Relaxed structures: P63/mmc Ru(10-10) on Pnma TiB(001)

5 cells of Ru(10-10) on 3 of TiB(001), with [2-423] along [1-10]; the film is strained by +1.0% and −4.1% in the plane and +1.2% along its normal. The learned potential PET-MAD placed the film on the substrate, for up to three pairs of terminations. DFT then relaxed up to 6 Å on each side of the interface, with the rest of the substrate held and the rest of the film rigid, and the same atoms of each slab alone.

The interface (B36Ru50Ti36), relaxed in r2SCAN+rVV10:
122
Lattice="3.0472 6.1006 0 -6.0944 6.1006 0 0 0 38.4" pbc="T T F"
Ti -0.763 1.151 7.159
Ti -3.81 7.251 7.159
Ti -0.763 7.251 7.159
B -2.287 2.709 7.291
B 0.76 2.709 7.291
B -2.287 8.81 7.291
Ti -3.809 4.114 8.149
Ti -0.762 4.114 8.149
Ti -3.809 10.215 8.149
B -5.334 5.915 8.405
B -2.287 5.915 8.405
B 0.761 5.915 8.405
B -3.81 6.251 9.259
B -0.763 6.251 9.259
B 2.284 6.251 9.259
Ti 0.76 1.946 9.424
Ti -2.287 8.047 9.424
Ti 0.76 8.047 9.424
Ti -2.286 4.99 10.53
Ti 0.761 4.99 10.53
Ti -2.286 11.091 10.53
B -0.763 3.22 10.66
B -3.81 9.321 10.66
B -0.763 9.321 10.66
B -2.287 2.865 11.566
B 0.76 2.865 11.566
B -2.287 8.966 11.566
Ti -0.762 1.068 11.669
Ti -3.809 7.169 11.669
Ti -0.762 7.169 11.669
Ti -3.809 4.133 12.814
Ti -0.762 4.133 12.814
Ti -3.809 10.234 12.814
B -5.333 5.917 12.915
B -2.285 5.917 12.915
B 0.762 5.917 12.915
B -3.809 6.285 13.826
B -0.762 6.285 13.826
B 2.285 6.285 13.826
Ti 0.762 1.967 13.927
Ti -2.285 8.068 13.927
Ti 0.762 8.068 13.927
Ti -2.293 5.03 15.103
Ti 0.763 5.03 15.089
Ti -2.278 11.124 15.104
B -0.764 3.24 15.168
B -3.799 9.339 15.195
B -0.764 9.333 15.198
B 0.768 2.892 16.012
B -2.269 2.856 16.094
B -2.3 8.96 16.095
Ti -0.72 1.11 16.188
Ti -3.825 7.212 16.25
Ti -0.779 7.208 16.202
Ti -0.73 4.094 17.337
Ti -3.788 4.044 17.367
B -5.315 5.895 17.44
B 0.767 5.911 17.387
Ti -3.863 10.129 17.408
B -2.286 5.899 17.468
B 2.308 6.211 18.176
B -0.772 6.266 18.274
B -3.798 6.186 18.366
Ti 0.801 8.023 18.511
Ti -2.372 7.941 18.727
Ti 0.701 1.617 19.169
B -0.661 3.338 19.442
Ti -2.176 10.857 19.428
Ti -2.217 4.9 19.602
Ti 0.81 5.435 19.656
B -0.661 9.164 19.805
B -3.941 9.459 19.831
Ru -1.201 7.291 20.858
Ru -1.889 2.476 20.996
Ru -3.815 6.229 20.986
Ru 0.48 3.621 21.211
Ru -3.284 11.048 21.36
Ru -3.423 8.565 21.871
Ru -0.975 9.79 21.854
Ru 0.173 1.256 22.028
Ru -1.635 4.939 22.05
Ru 0.766 6.173 22.088
Ru -4.941 5.525 23.524
Ru -2.547 6.77 23.508
Ru -0.114 8.007 23.542
Ru -0.721 3.096 23.598
Ru 1.703 4.278 23.606
Ru -2.836 4.333 24.297
Ru -0.417 5.557 24.335
Ru 2.024 6.75 24.333
Ru -4.682 7.951 24.286
Ru -2.244 9.194 24.261
Ru -1.949 2.487 25.887
Ru 0.499 3.699 25.888
Ru -3.764 6.146 25.885
Ru -1.336 7.38 25.878
Ru -3.149 11.015 25.897
Ru 0.194 1.264 26.683
Ru -1.635 4.924 26.683
Ru 0.803 6.144 26.683
Ru -3.463 8.585 26.683
Ru -1.025 9.805 26.683
Ru -0.719 3.094 28.266
Ru 1.719 4.314 28.266
Ru -4.985 5.534 28.266
Ru -2.547 6.754 28.266
Ru -0.11 7.974 28.266
Ru -2.852 4.313 29.047
Ru -0.414 5.533 29.047
Ru 2.023 6.753 29.047
Ru -4.681 7.973 29.047
Ru -2.243 9.193 29.047
Ru -1.936 2.482 30.589
Ru 0.502 3.703 30.589
Ru -3.764 6.143 30.589
Ru -1.326 7.363 30.589
Ru -3.154 11.023 30.589
Ru 0.197 1.263 31.293
Ru -1.631 4.923 31.293
Ru 0.807 6.143 31.293
Ru -3.459 8.583 31.293
Ru -1.022 9.803 31.293

The strained slab of P63/mmc Ru(10-10) alone (Ru50), relaxed in r2SCAN+rVV10:
50
Lattice="3.0472 6.1006 0 -6.0944 6.1006 0 0 0 23.04" pbc="T T F"
Ru -1.902 2.423 6.452
Ru 0.536 3.643 6.452
Ru -3.73 6.084 6.452
Ru -1.292 7.304 6.452
Ru -3.121 10.964 6.452
Ru 0.231 1.203 7.211
Ru -1.597 4.864 7.211
Ru 0.841 6.084 7.211
Ru -3.425 8.524 7.211
Ru -0.987 9.744 7.211
Ru -0.683 3.033 8.756
Ru 1.755 4.254 8.756
Ru -4.949 5.474 8.756
Ru -2.511 6.694 8.756
Ru -0.073 7.914 8.756
Ru -2.816 4.253 9.533
Ru -0.378 5.474 9.533
Ru 2.06 6.694 9.533
Ru -4.644 7.914 9.533
Ru -2.206 9.134 9.533
Ru -1.902 2.423 11.116
Ru 0.536 3.643 11.116
Ru -3.73 6.084 11.116
Ru -1.292 7.304 11.116
Ru -3.121 10.964 11.116
Ru 0.231 1.203 11.909
Ru -1.597 4.864 11.909
Ru 0.841 6.084 11.909
Ru -3.425 8.524 11.909
Ru -0.988 9.744 11.909
Ru -0.682 3.033 13.492
Ru 1.756 4.253 13.492
Ru -4.948 5.473 13.492
Ru -2.51 6.694 13.492
Ru -0.073 7.914 13.492
Ru -2.815 4.252 14.273
Ru -0.377 5.472 14.273
Ru 2.061 6.692 14.273
Ru -4.643 7.912 14.273
Ru -2.205 9.133 14.273
Ru -1.898 2.422 15.815
Ru 0.54 3.642 15.815
Ru -3.727 6.082 15.815
Ru -1.289 7.303 15.815
Ru -3.117 10.963 15.815
Ru 0.235 1.202 16.519
Ru -1.594 4.862 16.519
Ru 0.844 6.082 16.519
Ru -3.422 8.523 16.519
Ru -0.984 9.743 16.519

The interface (B36Ru50Ti36), relaxed in r2SCAN+rVV10:
122
Lattice="3.0472 6.1006 0 -6.0944 6.1006 0 0 0 38.4" pbc="T T F"
Ti -3.811 4.271 7.164
Ti -0.764 4.271 7.164
Ti -3.812 10.371 7.164
B -5.334 5.835 7.442
B -2.286 5.835 7.442
B 0.761 5.835 7.442
B -3.81 6.303 8.117
B -0.763 6.303 8.117
B 2.284 6.303 8.117
Ti 0.761 1.95 8.275
Ti -2.286 8.051 8.275
Ti 0.761 8.051 8.275
B -0.763 3.222 9.536
Ti -2.288 4.994 9.491
Ti 0.76 4.994 9.491
B -3.81 9.323 9.536
B -0.763 9.323 9.536
Ti -2.288 11.095 9.491
B -2.287 2.857 10.444
B 0.76 2.857 10.444
B -2.287 8.957 10.444
Ti -0.762 1.078 10.556
Ti -3.809 7.179 10.556
Ti -0.762 7.179 10.556
Ti -3.808 4.133 11.721
Ti -0.761 4.133 11.721
Ti -3.809 10.234 11.721
B -5.332 5.918 11.828
B -2.285 5.918 11.828
B 0.762 5.918 11.828
B -3.809 6.285 12.728
B -0.762 6.285 12.728
B 2.285 6.285 12.728
Ti 0.762 1.967 12.829
Ti -2.285 8.068 12.829
Ti 0.762 8.068 12.829
Ti -2.285 5.018 13.992
Ti 0.762 5.018 13.992
Ti -2.285 11.118 13.992
B -0.762 3.234 14.094
B -3.809 9.335 14.094
B -0.762 9.335 14.094
B -2.282 2.872 15.001
B 0.759 2.868 15.002
B -2.29 8.974 14.995
Ti -0.766 1.089 15.117
Ti -3.814 7.189 15.105
Ti -0.76 7.194 15.107
Ti -3.821 4.153 16.259
Ti -0.738 4.153 16.267
B -2.285 5.922 16.336
Ti -3.83 10.241 16.281
B -5.348 5.912 16.391
B 0.762 5.924 16.402
B -3.824 6.276 17.254
B -0.753 6.295 17.263
B 2.272 6.268 17.275
Ti -2.29 8.067 17.328
Ti 0.767 1.981 17.391
Ti 0.749 8.126 17.358
Ti -2.271 5.05 18.491
B -0.758 3.322 18.603
B -0.756 9.39 18.569
Ti -2.319 11.135 18.609
Ti 0.731 5.012 18.673
B -3.817 9.3 18.666
B -2.265 8.975 19.338
Ti -0.881 1.197 19.428
B -2.266 3.034 19.543
B 0.778 2.874 19.611
Ti -3.739 7.038 19.595
Ti -0.745 7.327 19.613
Ru -0.891 10.02 20.787
Ru -1.496 5.084 20.889
Ru -3.317 8.851 21.147
Ru 0.968 6.23 21.19
Ru 0.461 1.392 21.271
Ru -1.817 2.662 21.817
Ru 0.603 3.858 21.887
Ru -3.53 6.276 22.009
Ru -1.185 7.508 22.027
Ru -2.934 11.199 21.959
Ru -2.683 4.437 23.496
Ru -0.257 5.67 23.531
Ru 2.182 6.931 23.515
Ru -4.506 8.163 23.548
Ru -2.073 9.356 23.514
Ru -0.552 3.251 24.245
Ru 1.894 4.492 24.249
Ru -4.813 5.683 24.267
Ru -2.388 6.9 24.295
Ru 0.047 8.123 24.255
Ru -1.462 5.069 25.846
Ru 0.969 6.301 25.845
Ru -3.293 8.748 25.848
Ru -0.848 9.961 25.844
Ru 0.363 1.424 25.857
Ru -1.769 2.641 26.643
Ru 0.669 3.861 26.643
Ru -3.597 6.301 26.643
Ru -1.159 7.522 26.643
Ru -2.988 11.182 26.643
Ru -2.682 4.471 28.226
Ru -0.244 5.691 28.226
Ru 2.194 6.911 28.226
Ru -4.51 8.132 28.226
Ru -2.072 9.352 28.226
Ru -0.549 3.25 29.007
Ru 1.889 4.47 29.007
Ru -4.815 5.69 29.007
Ru -2.377 6.91 29.007
Ru 0.061 8.13 29.007
Ru 0.368 1.419 30.549
Ru -1.46 5.08 30.549
Ru 0.977 6.3 30.549
Ru -3.289 8.74 30.549
Ru -0.851 9.96 30.549
Ru -1.765 2.64 31.253
Ru 0.672 3.86 31.253
Ru -3.594 6.3 31.253
Ru -1.156 7.52 31.253
Ru -2.984 11.181 31.253

The interface (B36Ru50Ti36), relaxed in r2SCAN+rVV10:
122
Lattice="3.0472 6.1006 0 -6.0944 6.1006 0 0 0 38.4" pbc="T T F"
Ti -0.767 1.105 6.946
Ti -3.814 7.205 6.946
Ti -0.767 7.205 6.946
Ti -3.812 4.132 7.954
Ti -0.765 4.132 7.954
Ti -3.812 10.232 7.954
B -5.337 5.927 8.054
B -2.29 5.927 8.054
B 0.757 5.927 8.054
B -3.811 6.251 8.989
B -0.764 6.251 8.989
B 2.283 6.251 8.989
Ti 0.761 1.974 9.079
Ti -2.287 8.075 9.079
Ti 0.761 8.075 9.079
Ti -2.287 4.988 10.212
Ti 0.76 4.988 10.212
Ti -2.287 11.088 10.212
B -0.763 3.222 10.363
B -3.811 9.322 10.363
B -0.763 9.322 10.363
B -2.288 2.857 11.265
B 0.76 2.857 11.265
B -2.288 8.958 11.265
Ti -0.762 1.068 11.354
Ti -3.81 7.168 11.354
Ti -0.762 7.168 11.354
Ti -3.809 4.133 12.505
Ti -0.762 4.133 12.505
Ti -3.809 10.234 12.505
B -5.333 5.917 12.606
B -2.285 5.917 12.606
B 0.762 5.917 12.606
B -3.809 6.285 13.517
B -0.762 6.285 13.517
B 2.285 6.285 13.517
Ti 0.762 1.967 13.618
Ti -2.285 8.068 13.618
Ti 0.762 8.068 13.618
Ti -2.284 5.011 14.782
Ti 0.758 5.006 14.774
Ti -2.285 11.11 14.777
B -0.763 3.229 14.892
B -3.808 9.335 14.886
B -0.761 9.332 14.89
B -2.286 2.857 15.807
B 0.761 2.859 15.794
B -2.283 8.968 15.791
Ti -0.755 1.081 15.853
Ti -3.808 7.199 15.877
Ti -0.775 7.182 15.862
Ti -3.799 4.114 17.073
Ti -0.77 4.11 17.066
B -5.336 5.894 17.1
B -2.296 5.919 17.137
B 0.749 5.892 17.065
Ti -3.804 10.181 17.067
B -3.816 6.24 17.922
B 2.273 6.232 17.908
B -0.781 6.254 17.93
Ti 0.774 7.945 18.19
Ti 0.819 1.873 18.27
Ti -2.258 8.055 18.287
B -0.64 3.203 19.269
Ti 0.719 5.146 19.268
B -0.709 9.517 19.26
Ti -2.368 11.221 19.337
Ti -2.353 5.562 19.551
B -3.789 9.377 19.653
B -2.179 3.319 19.789
B -2.126 9.187 20.223
B 0.717 2.881 20.273
Ru -5.162 6.394 21.333
Ru -2.768 7.512 21.283
Ru -0.294 8.669 21.285
Ru -0.91 3.902 21.357
Ru 1.604 4.996 21.396
Ru -0.595 6.301 22.133
Ru -1.211 1.349 22.208
Ru -3.066 5.104 22.216
Ru -2.357 10 22.186
Ru 1.215 2.622 22.289
Ru -2.128 3.245 23.717
Ru -1.515 8.116 23.738
Ru 0.327 4.477 23.784
Ru 2.788 5.687 23.793
Ru -3.935 6.919 23.8
Ru 0.005 2.036 24.508
Ru -4.236 4.45 24.517
Ru -1.807 5.678 24.498
Ru 0.639 6.915 24.496
Ru -3.616 9.365 24.529
Ru -0.904 3.854 26.097
Ru 1.544 5.079 26.108
Ru -5.162 6.296 26.097
Ru -2.727 7.511 26.09
Ru -0.286 8.73 26.1
Ru -1.202 1.414 26.894
Ru 1.236 2.634 26.894
Ru -3.03 5.074 26.894
Ru -0.593 6.294 26.894
Ru -2.421 9.955 26.894
Ru -2.115 3.244 28.477
Ru 0.323 4.464 28.477
Ru 2.76 5.684 28.477
Ru -3.944 6.904 28.477
Ru -1.506 8.124 28.477
Ru 0.018 2.022 29.258
Ru -4.248 4.463 29.258
Ru -1.81 5.683 29.258
Ru 0.627 6.903 29.258
Ru -3.639 9.343 29.258
Ru -0.894 3.853 30.8
Ru 1.544 5.073 30.8
Ru -5.16 6.293 30.8
Ru -2.722 7.513 30.8
Ru -0.284 8.733 30.8
Ru -1.199 1.413 31.504
Ru 1.239 2.633 31.504
Ru -3.027 5.073 31.504
Ru -0.589 6.293 31.504
Ru -2.418 9.954 31.504
